Relaxed structures from a DFT study of the aqueous cleavage of the Si-O bond of Si(NH2)2(OH)-OSiH3 (a cluster model of silicon oxynitride) by HF; 3 further explicit waters

They can include metastable forms and fragments. Learned potentials proposed many of the starting structures.

The reactants' complex (1 F, 15 H, 2 N, 5 O and 2 Si atoms, singlet), relaxed in B3LYP-D4 in a continuum of water:
25
pbc="F F F"
N 0.974 0.351 0.745
Si 0.756 0.683 -1.042
N 1.401 2.166 -1.493
O -0.833 0.655 -1.279
O 1.61 -0.509 -1.724
Si 1.806 -2.079 -2.189
F -2.313 -0.934 -0.072
O -2.976 0.659 1.874
O -0.37 -2.12 1.19
O -0.704 2.141 2.124
H 0.433 1.035 1.329
H 0.613 -0.602 0.993
H 0.931 3.043 -1.284
H 2.394 2.291 -1.672
H -1.452 -0.006 -0.801
H 2.313 -2.869 -1.042
H 2.788 -2.11 -3.296
H 0.508 -2.632 -2.641
H -0.527 2.254 3.069
H 1.955 0.395 1.044
H -2.775 0.039 1.119
H -0.06 -2.886 0.686
H -1.165 -1.778 0.696
H -1.561 1.641 2.076
H -3.746 1.172 1.587

The products' complex (1 F, 15 H, 2 N, 5 O and 2 Si atoms, singlet), relaxed in B3LYP-D4 in a continuum of water:
25
pbc="F F F"
N 1.391 0.305 -0.26
Si 0.095 1.758 -0.134
N -1.065 3.313 -0.124
O -0.977 0.975 -1.091
O -0.59 -1.568 -0.973
Si -0.346 -2.576 -2.206
F 1.228 2.729 -0.828
O 0.03 1.726 1.504
O -0.639 -2.287 1.537
O 0.945 -0.469 2.752
H 1.958 0.392 -1.109
H 0.887 -0.6 -0.343
H -1.253 3.662 -1.069
H -1.975 3.101 0.297
H -0.879 -0.039 -1.134
H -1.488 -2.607 -3.173
H -0.143 -3.988 -1.754
H 0.865 -2.219 -3.013
H -0.67 4.096 0.407
H 0.401 0.946 1.996
H -0.302 -3.194 1.587
H -0.629 -2.053 0.552
H 2.047 0.246 0.525
H 0.735 -0.468 3.698
H 0.374 -1.183 2.356

An intermediate (1 F, 15 H, 2 N, 5 O and 2 Si atoms, singlet), relaxed in B3LYP-D4 in a continuum of water:
25
pbc="F F F"
N -1.93 -0.152 1.894
Si -0.509 0.123 0.576
N 0.941 0.427 -0.704
O -1.604 0.944 -0.34
O 0.336 0.982 1.71
Si 1.457 1 2.901
F 0.408 -0.715 -3.191
O -0.342 -1.515 0.504
O 0.728 -2.743 -1.657
O -1.346 1.146 -3.029
H -2.303 0.735 2.245
H -1.609 -0.681 2.711
H 0.78 0.024 -1.651
H 1.109 1.43 -0.833
H -1.45 1.096 -1.309
H 2.765 0.518 2.387
H 1.601 2.392 3.386
H 1.031 0.127 4.024
H 1.825 0.035 -0.367
H 0.134 -1.947 -0.252
H 0.629 -2.004 -2.329
H 1.678 -2.93 -1.618
H -2.72 -0.671 1.5
H -0.944 1.957 -3.375
H -0.667 0.423 -3.185

An intermediate (1 F, 15 H, 2 N, 5 O and 2 Si atoms, singlet), relaxed in B3LYP-D4 in a continuum of water:
25
pbc="F F F"
N 0.398 2.791 0.115
Si -0.101 0.888 0.039
N -1.594 1.31 -0.673
O 1.306 0.654 -0.815
O 0.086 0.813 1.691
Si -0.755 0.333 3.013
F 0.974 -2.498 0.816
O -0.637 -1.849 -2.517
O -0.59 -0.896 -0.002
O 1.934 -1.991 -1.545
H 0.455 3.232 -0.808
H 1.32 2.903 0.548
H -2.32 0.63 -0.879
H -1.869 2.254 -0.921
H 1.537 -0.255 -1.104
H -0.584 -1.121 3.257
H -0.238 1.08 4.185
H -2.202 0.622 2.847
H -0.256 3.346 0.675
H 0.32 -2.047 -2.395
H -1.062 -2.71 -2.652
H 0.106 -1.617 0.431
H -0.772 -1.246 -0.917
H 2.827 -2.299 -1.757
H 1.718 -2.327 -0.631

An intermediate (1 F, 15 H, 2 N, 5 O and 2 Si atoms, singlet), relaxed in B3LYP-D4 in a continuum of water:
25
pbc="F F F"
N -1.684 -0.431 0.12
Si -0.05 -0.977 -0.131
N -0.673 -1.852 -1.822
O 0.525 -2.499 0.261
O 0.906 -0.027 -1.115
Si 2.371 0.708 -1.057
F 0.192 -1.25 3.551
O 0.541 -0.277 1.378
O -1.665 2.318 -0.539
O 0.047 2.425 1.619
H -1.962 -0.246 1.083
H -1.703 1.33 -0.422
H 0.12 -2.261 -2.324
H -1.113 -1.188 -2.465
H 1.007 -2.55 1.099
H 2.311 1.98 -0.296
H 3.387 -0.177 -0.433
H 2.781 1.007 -2.451
H -1.344 -2.611 -1.666
H 0.334 -0.841 2.62
H -0.576 2.516 0.856
H -1.193 2.455 -1.374
H -2.46 -0.86 -0.38
H 0.389 0.695 1.485
H -0.488 2.613 2.404

An intermediate (1 F, 15 H, 2 N, 5 O and 2 Si atoms, singlet), relaxed in B3LYP-D4 in a continuum of water:
25
pbc="F F F"
N 1.98 -1.376 -0.269
Si 0.573 -0.036 -0.532
N -0.921 1.224 -0.724
O 1.432 0.697 -1.839
O -0.251 -1.144 -1.593
Si -1.369 -2.307 -1.367
F -0.252 -0.736 0.83
O 1.353 1.039 0.607
O -0.011 2.6 2.323
O -1.948 0.598 2.578
H 2.176 -1.891 -1.131
H 1.728 -2.069 0.442
H -1.345 1.16 -1.653
H -0.613 2.193 -0.603
H 1.225 0.288 -2.69
H -1.7 -2.893 -2.693
H -2.627 -1.777 -0.776
H -0.877 -3.408 -0.493
H -1.67 1.068 -0.043
H 1.991 1.617 0.165
H 0.529 2.027 1.712
H 0.54 2.719 3.111
H 2.86 -0.949 0.034
H -1.349 1.379 2.597
H -1.455 -0.022 2.008
